Relaxed surfaces of Ta4Ga2C (Pbam)

Miller indices refer to the conventional cell with roughly a = 7.3 Å, b = 10.0 Å, c = 3.1 Å. A slab's termination, or an adsorbate's site, needn't be the most stable one. Unless it was free, the lattice is the bulk crystal's, which may come from another functional.

A (111) slab with F added as an adsorbate (8 C, 1 F, 16 Ga and 32 Ta atoms), relaxed in r2SCAN with the first 28 atoms held:
57
Lattice="7.8473 0 0 1.2059 10.3041 0 0 0 25.2331" pbc="T T F"
Ta 4.554 3.468 6.542
Ta 1.943 2.199 6.624
Ga 7.122 2.499 6.802
Ta 1.189 10.137 6.832
Ga 2.814 7.981 7.107
C 7.182 9.153 7.104
C 2.657 4.064 7.192
Ta 8.135 7.273 7.324
Ga 6.16 5.471 7.358
Ta 5.128 0.814 7.502
Ga 3.791 10.257 7.808
Ta 5.481 8.192 7.924
Ta 3.571 5.697 8.17
Ta 0.86 4.419 8.272
Ta 3.334 2.708 8.948
Ta 0.61 1.447 9.038
Ta 7.873 9.357 9.33
Ga 1.727 7.151 9.581
Ta 6.97 6.416 9.84
Ga 5.845 1.976 9.885
C 1.486 3.235 10.006
C 6.003 8.354 9.997
Ta 3.948 0.043 10.179
Ga 5.058 4.492 10.153
Ga 2.53 9.571 10.565
Ta 4.227 7.354 10.69
Ta 2.452 4.954 10.913
Ta 7.571 3.729 11.114
Ta 2.096 1.914 11.615
Ta 7.215 0.686 11.81
Ta 6.644 8.593 12.042
Ga 8.336 6.375 12.169
Ta 5.709 5.599 12.546
Ga 4.622 1.149 12.571
C 0.337 2.415 12.732
C 4.866 7.588 12.74
Ga 3.825 3.661 12.842
Ta 3.915 9.529 12.899
Ga 1.298 8.806 13.155
Ta 2.991 6.602 13.395
Ta 1.232 4.216 13.703
Ta 6.344 2.938 13.782
Ta 0.92 1.185 14.423
Ta 7.293 10.247 14.574
Ta 5.389 7.749 14.817
Ga 7.082 5.663 14.864
Ta 4.527 4.819 15.231
Ga 3.502 0.222 15.371
Ta 2.739 8.66 15.408
C 7.035 1.581 15.532
Ga 2.68 2.935 15.57
C 3.671 6.78 15.613
Ga 8.065 7.936 15.598
Ta 1.844 5.791 16
Ta 5.201 2.205 16.249
Ta 7.728 3.464 16.171
F 0.87 4.738 17.53

A (111) slab with F added as an adsorbate (8 C, 1 F, 16 Ga and 32 Ta atoms), relaxed in r2SCAN with the first 28 atoms held:
57
Lattice="7.8473 0 0 1.2059 10.3041 0 0 0 25.2331" pbc="T T F"
Ta 4.554 3.468 6.542
Ta 1.943 2.199 6.624
Ga 7.122 2.499 6.802
Ta 1.189 10.137 6.832
Ga 2.814 7.981 7.107
C 7.182 9.153 7.104
C 2.657 4.064 7.192
Ta 8.135 7.273 7.324
Ga 6.16 5.471 7.358
Ta 5.128 0.814 7.502
Ga 3.791 10.257 7.808
Ta 5.481 8.192 7.924
Ta 3.571 5.697 8.17
Ta 0.86 4.419 8.272
Ta 3.334 2.708 8.948
Ta 0.61 1.447 9.038
Ta 7.873 9.357 9.33
Ga 1.727 7.151 9.581
Ta 6.97 6.416 9.84
Ga 5.845 1.976 9.885
C 1.486 3.235 10.006
C 6.003 8.354 9.997
Ta 3.948 0.043 10.179
Ga 5.058 4.492 10.153
Ga 2.53 9.571 10.565
Ta 4.227 7.354 10.69
Ta 2.452 4.954 10.913
Ta 7.571 3.729 11.114
Ta 2.096 1.918 11.625
Ta 7.209 0.679 11.802
Ta 6.653 8.593 12.039
Ga 8.354 6.389 12.16
Ga 4.61 1.146 12.585
Ta 5.727 5.602 12.552
C 0.319 2.399 12.725
C 4.873 7.592 12.733
Ga 3.816 3.671 12.895
Ta 3.909 9.533 12.902
Ga 1.304 8.803 13.175
Ta 3.008 6.584 13.407
Ta 1.214 4.196 13.677
Ta 6.352 2.955 13.761
Ta 0.883 1.179 14.448
Ta 7.268 10.246 14.56
Ta 5.392 7.769 14.806
Ga 7.097 5.723 14.903
Ta 4.577 4.815 15.271
Ga 3.494 0.276 15.363
Ta 2.764 8.671 15.429
C 6.919 1.593 15.528
C 3.705 6.776 15.627
Ga 8.066 7.986 15.651
Ga 2.587 3.076 15.823
Ta 1.842 5.807 15.884
Ta 7.692 3.449 16.042
Ta 5.127 2.135 16.491
F 5.114 1.933 18.353

A (111) slab (8 C, 16 Ga and 32 Ta atoms), relaxed in r2SCAN with the first 28 atoms held:
56
Lattice="7.8473 0 0 1.2059 10.3041 0 0 0 25.2331" pbc="T T F"
Ta 4.554 3.468 6.542
Ta 1.943 2.199 6.624
Ga 7.122 2.499 6.802
Ta 1.189 10.137 6.832
Ga 2.814 7.981 7.107
C 7.182 9.153 7.104
C 2.657 4.064 7.192
Ta 8.135 7.273 7.324
Ga 6.16 5.471 7.358
Ta 5.128 0.814 7.502
Ga 3.791 10.257 7.808
Ta 5.481 8.192 7.924
Ta 3.571 5.697 8.17
Ta 0.86 4.419 8.272
Ta 3.334 2.708 8.948
Ta 0.61 1.447 9.038
Ta 7.873 9.357 9.33
Ga 1.727 7.151 9.581
Ta 6.97 6.416 9.84
Ga 5.845 1.976 9.885
C 1.486 3.235 10.006
C 6.003 8.354 9.997
Ta 3.948 0.043 10.179
Ga 5.058 4.492 10.153
Ga 2.53 9.571 10.565
Ta 4.227 7.354 10.69
Ta 2.452 4.954 10.913
Ta 7.571 3.729 11.114
Ta 2.094 1.912 11.618
Ta 7.214 0.687 11.821
Ta 6.645 8.591 12.042
Ga 8.342 6.374 12.168
Ga 4.606 1.149 12.58
Ta 5.717 5.597 12.557
C 0.333 2.406 12.727
C 4.868 7.59 12.735
Ga 3.819 3.664 12.849
Ta 3.902 9.528 12.892
Ga 1.298 8.793 13.154
Ta 3 6.588 13.404
Ta 1.208 4.192 13.694
Ta 6.329 2.934 13.784
Ta 0.957 1.223 14.462
Ta 7.303 10.251 14.561
Ta 5.394 7.756 14.808
Ga 7.085 5.692 14.924
Ta 4.542 4.83 15.231
Ga 3.507 0.178 15.37
Ta 2.74 8.674 15.41
C 7.011 1.576 15.544
C 3.694 6.794 15.63
Ga 8.061 7.965 15.626
Ga 2.549 3.144 15.93
Ta 1.838 5.81 15.901
Ta 7.73 3.442 16.106
Ta 5.118 2.176 16.193

A (110) slab (4 C, 8 Ga and 16 Ta atoms), relaxed in r2SCAN with the first 14 atoms held:
28
Lattice="3.0762 0 0 0 12.2589 0 0 0 26.0024" pbc="T T F"
Ga 0 9.511 6.186
Ga 0 7.033 6.964
Ta 1.538 11.301 7.571
Ga 0 1.278 7.697
Ta 0 4.164 8.068
Ta 0 8.966 8.948
Ta 1.538 6.405 9.172
C 1.538 4.251 9.508
C 1.538 10.381 9.508
Ta 1.538 2.083 9.846
Ta 0 11.776 10.099
Ta 0 4.387 11.017
Ga 0 7.144 11.316
Ta 1.538 9.395 11.468
Ga 0 1.542 12.036
Ga 0 11.211 12.822
Ta 1.538 3.359 13.415
Ga 0 5.61 13.558
Ta 0 8.35 13.834
Ta 0 0.959 14.738
Ta 1.538 10.661 15.022
C 1.538 2.366 15.298
C 1.538 8.5 15.328
Ta 1.538 6.331 15.725
Ta 0 3.746 15.978
Ta 0 8.601 16.769
Ta 1.538 1.443 17.18
Ga 0 11.467 17.162

A (110) slab (4 C, 8 Ga and 16 Ta atoms), relaxed in r2SCAN with the first 14 atoms held:
28
Lattice="3.0762 0 0 0 12.2589 0 0 0 26.0024" pbc="T T F"
Ta 1.538 1.458 6.336
Ga 0 11.481 6.343
Ta 0 8.606 6.737
Ta 0 3.754 7.548
Ta 1.538 6.337 7.796
C 1.538 2.377 8.226
C 1.538 8.511 8.177
Ta 1.538 10.672 8.481
Ta 0 0.966 8.773
Ta 0 8.367 9.669
Ga 0 5.61 9.969
Ta 1.538 3.359 10.12
Ga 0 11.216 10.687
Ga 0 1.538 11.468
Ta 1.538 9.402 12.061
Ga 0 7.137 12.168
Ta 0 4.381 12.493
Ta 0 11.796 13.409
Ta 1.538 2.086 13.69
C 1.538 4.237 14.002
C 1.538 10.399 13.999
Ta 1.538 6.404 14.321
Ta 0 8.974 14.558
Ta 0 4.175 15.444
Ga 0 1.278 15.83
Ta 1.538 11.304 15.939
Ga 0 7.032 16.532
Ga 0 9.509 17.318

A (110) slab with F added as an adsorbate (8 C, 1 F, 16 Ga and 32 Ta atoms), relaxed in r2SCAN with the first 28 atoms held:
57
Lattice="6.1524 0 0 0 12.2589 0 0 0 26.0024" pbc="T T F"
Ga 0 9.511 6.186
Ga 3.076 9.511 6.186
Ga 0 7.033 6.964
Ga 3.076 7.033 6.964
Ta 1.538 11.301 7.571
Ta 4.614 11.301 7.571
Ga 0 1.278 7.697
Ga 3.076 1.278 7.697
Ta 0 4.164 8.068
Ta 3.076 4.164 8.068
Ta 0 8.966 8.948
Ta 3.076 8.966 8.948
Ta 1.538 6.405 9.172
Ta 4.614 6.405 9.172
C 1.538 4.251 9.508
C 4.614 4.251 9.508
C 1.538 10.381 9.508
C 4.614 10.381 9.508
Ta 1.538 2.083 9.846
Ta 4.614 2.083 9.846
Ta 0 11.776 10.099
Ta 3.076 11.776 10.099
Ta 0 4.387 11.017
Ta 3.076 4.387 11.017
Ga 0 7.144 11.316
Ga 3.076 7.144 11.316
Ta 1.538 9.395 11.468
Ta 4.614 9.395 11.468
Ga 0.007 1.537 12.034
Ga 3.068 1.537 12.034
Ga 3.099 11.205 12.828
Ga 6.127 11.205 12.828
Ta 4.612 3.342 13.402
Ta 1.536 3.378 13.416
Ga 3.114 5.607 13.538
Ga 6.109 5.607 13.538
Ta 0.005 8.344 13.85
Ta 3.067 8.344 13.85
Ta 0.004 0.961 14.729
Ta 3.067 0.961 14.729
Ta 1.536 10.659 15.004
Ta 4.612 10.642 15.059
C 1.535 2.373 15.299
C 4.611 2.356 15.288
C 4.612 8.483 15.304
C 1.535 8.494 15.391
Ta 1.535 6.283 15.606
Ta 4.611 6.349 15.738
Ta 3.08 3.749 15.955
Ta 6.143 3.749 15.955
Ta 3.075 8.631 16.825
Ta 6.148 8.631 16.825
Ga 0.029 11.51 17.143
Ga 3.042 11.51 17.143
Ta 1.535 1.466 17.186
Ta 4.611 1.461 17.179
F 1.534 8.556 18.284

A (110) slab with F added as an adsorbate (8 C, 1 F, 16 Ga and 32 Ta atoms), relaxed in r2SCAN with the first 28 atoms held:
57
Lattice="6.1524 0 0 0 12.2589 0 0 0 26.0024" pbc="T T F"
Ta 1.538 1.458 6.336
Ta 4.614 1.458 6.336
Ga 0 11.481 6.343
Ga 3.076 11.481 6.343
Ta 0 8.606 6.737
Ta 3.076 8.606 6.737
Ta 0 3.754 7.548
Ta 3.076 3.754 7.548
Ta 1.538 6.337 7.796
Ta 4.614 6.337 7.796
C 1.538 2.377 8.226
C 4.614 2.377 8.226
C 1.538 8.511 8.177
C 4.614 8.511 8.177
Ta 1.538 10.672 8.481
Ta 4.614 10.672 8.481
Ta 0 0.966 8.773
Ta 3.076 0.966 8.773
Ta 0 8.367 9.669
Ta 3.076 8.367 9.669
Ga 0 5.61 9.969
Ga 3.076 5.61 9.969
Ta 1.538 3.359 10.12
Ta 4.614 3.359 10.12
Ga 0 11.216 10.687
Ga 3.076 11.216 10.687
Ga 0 1.538 11.468
Ga 3.076 1.538 11.468
Ta 1.538 9.415 12.042
Ta 4.614 9.381 12.051
Ga 0.043 7.132 12.17
Ga 3.034 7.132 12.17
Ta 0.006 4.378 12.509
Ta 3.07 4.378 12.509
Ta 3.08 11.786 13.39
Ta 6.149 11.786 13.39
Ta 1.538 2.09 13.744
Ta 4.614 2.077 13.661
C 1.538 4.246 13.997
C 4.614 4.229 14.032
C 1.538 10.401 13.984
C 4.614 10.386 13.989
Ta 4.614 6.407 14.266
Ta 1.538 6.383 14.394
Ta 0.01 8.976 14.542
Ta 3.067 8.976 14.542
Ta 3.108 4.145 15.492
Ta 6.121 4.145 15.492
Ga 3.122 1.231 15.803
Ga 6.107 1.231 15.803
Ta 1.538 11.304 15.924
Ta 4.614 11.283 15.93
Ga 3.239 7.066 16.51
Ga 5.99 7.066 16.51
F 4.614 3.905 16.977
Ga 0.033 9.51 17.305
Ga 3.043 9.51 17.305

A (130) slab (6 C, 12 Ga and 24 Ta atoms), relaxed in r2SCAN:
42
Lattice="3.0762 0 0 0 23.8163 0 0 0 23.6203" pbc="T T F"
Ta 0 18.962 7.61
Ta 1.538 21.34 7.561
Ta 1.538 1.266 8.166
Ga 0 3.469 8.26
C 1.538 7.744 8.56
Ga 0 16.206 8.615
Ta 0 9.194 8.811
C 1.538 19.7 8.888
Ta 0 6.312 8.962
Ga 0 23.031 9.025
Ga 0 11.911 9.246
Ta 1.538 14.251 9.685
Ta 1.538 17.936 10.094
Ta 0 20.547 10.161
Ta 1.538 4.164 10.428
Ta 0 1.545 10.548
Ta 1.538 7.841 10.932
Ga 0 10.145 11.322
Ta 0 15.876 11.634
Ga 0 22.869 11.69
C 1.538 2.443 11.81
C 1.538 14.351 11.81
Ga 0 5.833 11.931
Ta 0 12.826 11.986
Ga 0 18.558 12.298
Ta 1.538 20.862 12.689
Ta 0 3.341 13.073
Ta 1.538 0.723 13.193
Ta 0 8.156 13.459
Ta 1.538 10.766 13.527
Ta 1.538 14.451 13.936
Ga 0 16.791 14.374
Ga 0 5.672 14.596
C 1.538 9.002 14.733
Ta 0 22.39 14.659
Ta 0 19.508 14.809
Ga 0 12.497 15.005
C 1.538 20.959 15.06
Ga 0 1.417 15.361
Ta 1.538 3.62 15.455
Ta 0 9.741 16.01
Ta 1.538 7.362 16.059

A (130) slab with F added as an adsorbate (12 C, 1 F, 24 Ga and 48 Ta atoms), relaxed in r2SCAN with the first 44 atoms held:
85
Lattice="6.1524 0 0 0 23.8163 0 0 0 23.6203" pbc="T T F"
Ta 1.538 21.34 6.311
Ta 4.614 21.34 6.311
Ta 0 18.962 6.36
Ta 3.076 18.962 6.36
Ta 1.538 1.266 6.916
Ta 4.614 1.266 6.916
Ga 0 3.469 7.01
Ga 3.076 3.469 7.01
C 1.538 7.744 7.31
C 4.614 7.744 7.31
Ga 0 16.206 7.365
Ga 3.076 16.206 7.365
Ta 0 9.194 7.561
Ta 3.076 9.194 7.561
C 1.538 19.7 7.638
C 4.614 19.7 7.638
Ta 0 6.312 7.712
Ta 3.076 6.312 7.712
Ga 0 23.031 7.775
Ga 3.076 23.031 7.775
Ga 0 11.911 7.996
Ga 3.076 11.911 7.996
Ta 1.538 14.251 8.435
Ta 4.614 14.251 8.435
Ta 1.538 17.936 8.844
Ta 4.614 17.936 8.844
Ta 0 20.547 8.911
Ta 3.076 20.547 8.911
Ta 1.538 4.164 9.178
Ta 4.614 4.164 9.178
Ta 0 1.545 9.298
Ta 3.076 1.545 9.298
Ta 1.538 7.841 9.682
Ta 4.614 7.841 9.682
Ga 0 10.145 10.072
Ga 3.076 10.145 10.072
Ta 0 15.876 10.384
Ta 3.076 15.876 10.384
Ga 0 22.869 10.44
Ga 3.076 22.869 10.44
C 1.538 2.443 10.56
C 4.614 2.443 10.56
C 1.538 14.351 10.56
C 4.614 14.351 10.56
Ga 0.015 5.835 10.668
Ga 3.061 5.835 10.668
Ta 0.002 12.823 10.732
Ta 3.074 12.823 10.732
Ga 0.001 18.559 11.048
Ga 3.075 18.559 11.048
Ta 1.538 20.863 11.437
Ta 4.614 20.861 11.44
Ta 0.001 3.342 11.814
Ta 3.076 3.342 11.814
Ta 1.538 0.717 11.93
Ta 4.614 0.735 11.966
Ta 0.005 8.157 12.223
Ta 3.071 8.157 12.223
Ta 1.538 10.744 12.257
Ta 4.614 10.781 12.336
Ta 1.538 14.48 12.678
Ta 4.614 14.455 12.68
Ga 3.096 16.8 13.123
Ga 6.133 16.8 13.123
Ga 3.178 5.659 13.294
Ga 6.051 5.659 13.294
Ta 3.079 22.398 13.409
Ta 6.15 22.398 13.409
C 4.614 8.965 13.462
C 1.538 8.998 13.559
Ta 0.001 19.513 13.561
Ta 3.075 19.513 13.561
Ga 0.051 12.526 13.712
Ga 3.025 12.526 13.712
C 1.538 20.967 13.808
C 4.614 20.964 13.807
Ga 0.052 1.444 14.11
Ga 3.025 1.444 14.11
Ta 4.614 3.595 14.213
Ta 1.538 3.709 14.204
Ta 1.538 7.186 14.709
Ta 4.614 7.376 14.813
Ta 3.084 9.78 14.785
Ta 6.144 9.78 14.785
F 1.538 10.445 16.085

A (130) slab with F added as an adsorbate (12 C, 1 F, 24 Ga and 48 Ta atoms), relaxed in r2SCAN with the first 44 atoms held:
85
Lattice="6.1524 0 0 0 23.8163 0 0 0 23.6203" pbc="T T F"
Ta 1.538 21.34 6.311
Ta 4.614 21.34 6.311
Ta 0 18.962 6.36
Ta 3.076 18.962 6.36
Ta 1.538 1.266 6.916
Ta 4.614 1.266 6.916
Ga 0 3.469 7.01
Ga 3.076 3.469 7.01
C 1.538 7.744 7.31
C 4.614 7.744 7.31
Ga 0 16.206 7.365
Ga 3.076 16.206 7.365
Ta 0 9.194 7.561
Ta 3.076 9.194 7.561
C 1.538 19.7 7.638
C 4.614 19.7 7.638
Ta 0 6.312 7.712
Ta 3.076 6.312 7.712
Ga 0 23.031 7.775
Ga 3.076 23.031 7.775
Ga 0 11.911 7.996
Ga 3.076 11.911 7.996
Ta 1.538 14.251 8.435
Ta 4.614 14.251 8.435
Ta 1.538 17.936 8.844
Ta 4.614 17.936 8.844
Ta 0 20.547 8.911
Ta 3.076 20.547 8.911
Ta 1.538 4.164 9.178
Ta 4.614 4.164 9.178
Ta 0 1.545 9.298
Ta 3.076 1.545 9.298
Ta 1.538 7.841 9.682
Ta 4.614 7.841 9.682
Ga 0 10.145 10.072
Ga 3.076 10.145 10.072
Ta 0 15.876 10.384
Ta 3.076 15.876 10.384
Ga 0 22.869 10.44
Ga 3.076 22.869 10.44
C 1.538 2.443 10.56
C 4.614 2.443 10.56
C 1.538 14.351 10.56
C 4.614 14.351 10.56
Ga 0 5.836 10.672
Ga 3.076 5.83 10.668
Ta 0 12.825 10.721
Ta 3.076 12.823 10.738
Ga 0 18.559 11.048
Ga 3.076 18.559 11.049
Ta 1.538 20.86 11.438
Ta 4.614 20.86 11.438
Ta 0 3.343 11.818
Ta 3.076 3.34 11.822
Ta 1.538 0.727 11.948
Ta 4.614 0.727 11.948
Ta 0 8.154 12.221
Ta 3.076 8.153 12.17
Ta 1.529 10.775 12.31
Ta 4.623 10.775 12.31
Ta 1.547 14.46 12.681
Ta 4.605 14.46 12.681
Ga 0 16.793 13.117
Ga 3.076 16.798 13.118
Ga 0 5.667 13.312
Ga 3.076 5.668 13.308
Ta 0 22.395 13.409
Ta 3.076 22.399 13.412
C 1.544 8.98 13.484
C 4.608 8.98 13.484
Ta 0 19.511 13.562
Ta 3.076 19.513 13.563
Ga 0 12.548 13.712
Ga 3.076 12.512 13.755
C 1.538 20.964 13.806
C 4.614 20.964 13.806
Ga 0 1.429 14.114
Ga 3.076 1.431 14.115
Ta 1.536 3.638 14.21
Ta 4.617 3.638 14.21
Ta 3.076 9.691 14.722
Ta 1.541 7.319 14.778
Ta 4.611 7.319 14.778
Ta 0 9.806 14.883
F 0 10.849 16.458

A (130) slab (12 C, 24 Ga and 48 Ta atoms), relaxed in r2SCAN with the first 44 atoms held:
84
Lattice="6.1524 0 0 0 23.8163 0 0 0 23.6203" pbc="T T F"
Ta 1.538 21.34 6.311
Ta 4.614 21.34 6.311
Ta 0 18.962 6.36
Ta 3.076 18.962 6.36
Ta 1.538 1.266 6.916
Ta 4.614 1.266 6.916
Ga 0 3.469 7.01
Ga 3.076 3.469 7.01
C 1.538 7.744 7.31
C 4.614 7.744 7.31
Ga 0 16.206 7.365
Ga 3.076 16.206 7.365
Ta 0 9.194 7.561
Ta 3.076 9.194 7.561
C 1.538 19.7 7.638
C 4.614 19.7 7.638
Ta 0 6.312 7.712
Ta 3.076 6.312 7.712
Ga 0 23.031 7.775
Ga 3.076 23.031 7.775
Ga 0 11.911 7.996
Ga 3.076 11.911 7.996
Ta 1.538 14.251 8.435
Ta 4.614 14.251 8.435
Ta 1.538 17.936 8.844
Ta 4.614 17.936 8.844
Ta 0 20.547 8.911
Ta 3.076 20.547 8.911
Ta 1.538 4.164 9.178
Ta 4.614 4.164 9.178
Ta 0 1.545 9.298
Ta 3.076 1.545 9.298
Ta 1.538 7.841 9.682
Ta 4.614 7.841 9.682
Ga 0 10.145 10.072
Ga 3.076 10.145 10.072
Ta 0 15.876 10.384
Ta 3.076 15.876 10.384
Ga 0 22.869 10.44
Ga 3.076 22.869 10.44
C 1.538 2.443 10.56
C 4.614 2.443 10.56
C 1.538 14.351 10.56
C 4.614 14.351 10.56
Ga 0 5.833 10.684
Ga 3.076 5.833 10.684
Ta 0 12.826 10.733
Ta 3.076 12.826 10.733
Ga 0 18.556 11.048
Ga 3.076 18.556 11.048
Ta 1.538 20.86 11.437
Ta 4.614 20.86 11.436
Ta 0 3.344 11.826
Ta 3.076 3.344 11.826
Ta 1.538 0.726 11.946
Ta 4.614 0.726 11.944
Ta 0 8.157 12.211
Ta 3.077 8.157 12.211
Ta 1.538 10.764 12.273
Ta 4.614 10.765 12.272
Ta 1.538 14.453 12.685
Ta 4.614 14.453 12.685
Ga 0 16.792 13.124
Ga 3.076 16.792 13.124
Ga 0 5.674 13.344
Ga 3.077 5.674 13.344
Ta 0 22.39 13.408
Ta 3.076 22.39 13.408
C 1.538 9.004 13.485
C 4.614 9.007 13.486
Ta 0 19.507 13.561
Ta 3.076 19.507 13.561
Ga 0.001 12.497 13.752
Ga 3.075 12.497 13.752
C 1.538 20.959 13.806
C 4.614 20.958 13.806
Ga 3.077 1.422 14.114
Ga 6.151 1.422 14.114
Ta 1.538 3.628 14.21
Ta 4.614 3.629 14.211
Ta 1.538 7.359 14.809
Ta 4.614 7.361 14.809
Ta 0 9.746 14.762
Ta 3.076 9.746 14.762

A (111) slab with H added as an adsorbate (8 C, 16 Ga, 1 H and 32 Ta atoms), relaxed in r2SCAN with the first 28 atoms held:
57
Lattice="7.8473 0 0 1.2059 10.3041 0 0 0 25.2331" pbc="T T F"
Ta 4.554 3.468 6.542
Ta 1.943 2.199 6.624
Ga 7.122 2.499 6.802
Ta 1.189 10.137 6.832
Ga 2.814 7.981 7.107
C 7.182 9.153 7.104
C 2.657 4.064 7.192
Ta 8.135 7.273 7.324
Ga 6.16 5.471 7.358
Ta 5.128 0.814 7.502
Ga 3.791 10.257 7.808
Ta 5.481 8.192 7.924
Ta 3.571 5.697 8.17
Ta 0.86 4.419 8.272
Ta 3.334 2.708 8.948
Ta 0.61 1.447 9.038
Ta 7.873 9.357 9.33
Ga 1.727 7.151 9.581
Ta 6.97 6.416 9.84
Ga 5.845 1.976 9.885
C 1.486 3.235 10.006
C 6.003 8.354 9.997
Ta 3.948 0.043 10.179
Ga 5.058 4.492 10.153
Ga 2.53 9.571 10.565
Ta 4.227 7.354 10.69
Ta 2.452 4.954 10.913
Ta 7.571 3.729 11.114
Ta 2.093 1.909 11.613
Ta 7.213 0.682 11.819
Ta 6.642 8.591 12.043
Ga 8.334 6.375 12.166
Ga 4.616 1.146 12.582
Ta 5.709 5.596 12.551
C 0.338 2.406 12.728
C 4.864 7.587 12.738
Ga 3.832 3.648 12.83
Ta 3.905 9.525 12.898
Ga 1.294 8.794 13.16
Ta 2.992 6.593 13.395
Ta 1.225 4.205 13.683
Ta 6.348 2.942 13.785
Ta 0.933 1.199 14.442
Ta 7.301 10.244 14.574
Ta 5.386 7.751 14.812
Ga 7.082 5.673 14.894
Ta 4.525 4.826 15.219
Ga 3.497 0.216 15.362
Ta 2.734 8.654 15.416
C 7.033 1.582 15.538
C 3.67 6.777 15.618
Ga 8.057 7.945 15.632
Ga 2.617 3.006 15.709
Ta 1.811 5.777 15.977
Ta 5.181 2.198 16.217
Ta 7.772 3.473 16.152
H 0.809 4.79 17.299

A (111) slab with N added as an adsorbate (8 C, 16 Ga, 1 N and 32 Ta atoms), relaxed in r2SCAN with the first 28 atoms held:
57
Lattice="7.8473 0 0 1.2059 10.3041 0 0 0 25.2331" pbc="T T F"
Ta 4.554 3.468 6.542
Ta 1.943 2.199 6.624
Ga 7.122 2.499 6.802
Ta 1.189 10.137 6.832
Ga 2.814 7.981 7.107
C 7.182 9.153 7.104
C 2.657 4.064 7.192
Ta 8.135 7.273 7.324
Ga 6.16 5.471 7.358
Ta 5.128 0.814 7.502
Ga 3.791 10.257 7.808
Ta 5.481 8.192 7.924
Ta 3.571 5.697 8.17
Ta 0.86 4.419 8.272
Ta 3.334 2.708 8.948
Ta 0.61 1.447 9.038
Ta 7.873 9.357 9.33
Ga 1.727 7.151 9.581
Ta 6.97 6.416 9.84
Ga 5.845 1.976 9.885
C 1.486 3.235 10.006
C 6.003 8.354 9.997
Ta 3.948 0.043 10.179
Ga 5.058 4.492 10.153
Ga 2.53 9.571 10.565
Ta 4.227 7.354 10.69
Ta 2.452 4.954 10.913
Ta 7.571 3.729 11.114
Ta 2.099 1.916 11.633
Ta 7.213 0.687 11.815
Ta 6.626 8.608 12.046
Ga 8.34 6.421 12.141
Ta 5.709 5.607 12.54
Ga 4.608 1.158 12.603
C 0.334 2.391 12.747
C 4.851 7.588 12.734
Ta 3.893 9.528 12.902
Ga 3.824 3.717 12.953
Ga 1.287 8.798 13.179
Ta 2.987 6.57 13.399
Ta 1.198 4.218 13.6
Ta 6.344 2.94 13.76
Ta 0.89 1.188 14.464
Ta 7.267 10.219 14.592
Ga 7.137 5.697 14.777
Ta 5.357 7.712 14.803
Ga 3.436 0.06 15.44
Ta 4.679 4.832 15.528
Ta 2.678 8.635 15.455
C 6.953 1.595 15.556
C 3.638 6.763 15.628
Ga 8.01 7.933 15.669
Ga 2.437 3.111 15.806
Ta 1.803 5.736 15.877
Ta 5.01 2.137 16.178
Ta 7.481 3.525 16.233
N 5.671 3.801 17.026

A (110) slab with H added as an adsorbate (8 C, 16 Ga, 1 H and 32 Ta atoms), relaxed in r2SCAN with the first 28 atoms held:
57
Lattice="6.1524 0 0 0 12.2589 0 0 0 26.0024" pbc="T T F"
Ga 0 9.511 6.186
Ga 3.076 9.511 6.186
Ga 0 7.033 6.964
Ga 3.076 7.033 6.964
Ta 1.538 11.301 7.571
Ta 4.614 11.301 7.571
Ga 0 1.278 7.697
Ga 3.076 1.278 7.697
Ta 0 4.164 8.068
Ta 3.076 4.164 8.068
Ta 0 8.966 8.948
Ta 3.076 8.966 8.948
Ta 1.538 6.405 9.172
Ta 4.614 6.405 9.172
C 1.538 4.251 9.508
C 4.614 4.251 9.508
C 1.538 10.381 9.508
C 4.614 10.381 9.508
Ta 1.538 2.083 9.846
Ta 4.614 2.083 9.846
Ta 0 11.776 10.099
Ta 3.076 11.776 10.099
Ta 0 4.387 11.017
Ta 3.076 4.387 11.017
Ga 0 7.144 11.316
Ga 3.076 7.144 11.316
Ta 1.538 9.395 11.468
Ta 4.614 9.395 11.468
Ga 0 1.539 12.037
Ga 3.076 1.54 12.035
Ga 0 11.21 12.818
Ga 3.076 11.205 12.822
Ta 1.539 3.349 13.429
Ta 4.614 3.349 13.429
Ga 0 5.603 13.545
Ga 3.076 5.604 13.549
Ta 0 8.343 13.837
Ta 3.076 8.345 13.838
Ta 0 0.949 14.736
Ta 3.076 0.95 14.737
Ta 1.532 10.652 15.011
Ta 4.62 10.652 15.011
C 1.532 2.357 15.322
C 4.62 2.357 15.322
C 1.54 8.499 15.333
C 4.612 8.499 15.333
Ta 1.532 6.318 15.707
Ta 4.62 6.318 15.707
Ta 0 3.783 15.948
Ta 3.076 3.753 15.985
Ta 0 8.571 16.775
Ta 3.076 8.558 16.781
Ta 1.591 1.37 17.171
Ta 4.561 1.37 17.171
Ga 0 11.443 17.168
Ga 3.076 11.384 17.159
H 0 2.586 17.589

A (110) slab with H added as an adsorbate (8 C, 16 Ga, 1 H and 32 Ta atoms), relaxed in r2SCAN with the first 28 atoms held:
57
Lattice="6.1524 0 0 0 12.2589 0 0 0 26.0024" pbc="T T F"
Ta 1.538 1.458 6.336
Ta 4.614 1.458 6.336
Ga 0 11.481 6.343
Ga 3.076 11.481 6.343
Ta 0 8.606 6.737
Ta 3.076 8.606 6.737
Ta 0 3.754 7.548
Ta 3.076 3.754 7.548
Ta 1.538 6.337 7.796
Ta 4.614 6.337 7.796
C 1.538 2.377 8.226
C 4.614 2.377 8.226
C 1.538 8.511 8.177
C 4.614 8.511 8.177
Ta 1.538 10.672 8.481
Ta 4.614 10.672 8.481
Ta 0 0.966 8.773
Ta 3.076 0.966 8.773
Ta 0 8.367 9.669
Ta 3.076 8.367 9.669
Ga 0 5.61 9.969
Ga 3.076 5.61 9.969
Ta 1.538 3.359 10.12
Ta 4.614 3.359 10.12
Ga 0 11.216 10.687
Ga 3.076 11.216 10.687
Ga 0 1.538 11.468
Ga 3.076 1.538 11.468
Ta 1.538 9.412 12.05
Ta 4.614 9.391 12.052
Ga 0.029 7.137 12.169
Ga 3.047 7.137 12.169
Ta 0.008 4.383 12.505
Ta 3.068 4.383 12.505
Ta 3.079 11.789 13.399
Ta 6.149 11.789 13.399
Ta 1.538 2.105 13.744
Ta 4.614 2.074 13.652
C 1.538 4.25 14.011
C 4.614 4.228 13.997
C 1.538 10.4 13.992
C 4.614 10.391 13.991
Ta 4.614 6.411 14.283
Ta 1.538 6.386 14.358
Ta 0.004 8.976 14.548
Ta 3.072 8.976 14.548
Ta 3.136 4.175 15.485
Ta 6.092 4.175 15.485
Ga 3.125 1.255 15.817
Ga 6.103 1.255 15.817
Ta 1.538 11.308 15.928
Ta 4.614 11.296 15.932
Ga 3.157 7.05 16.515
Ga 6.071 7.05 16.515
H 4.614 3.936 16.721
Ga 0.012 9.508 17.309
Ga 3.064 9.508 17.309
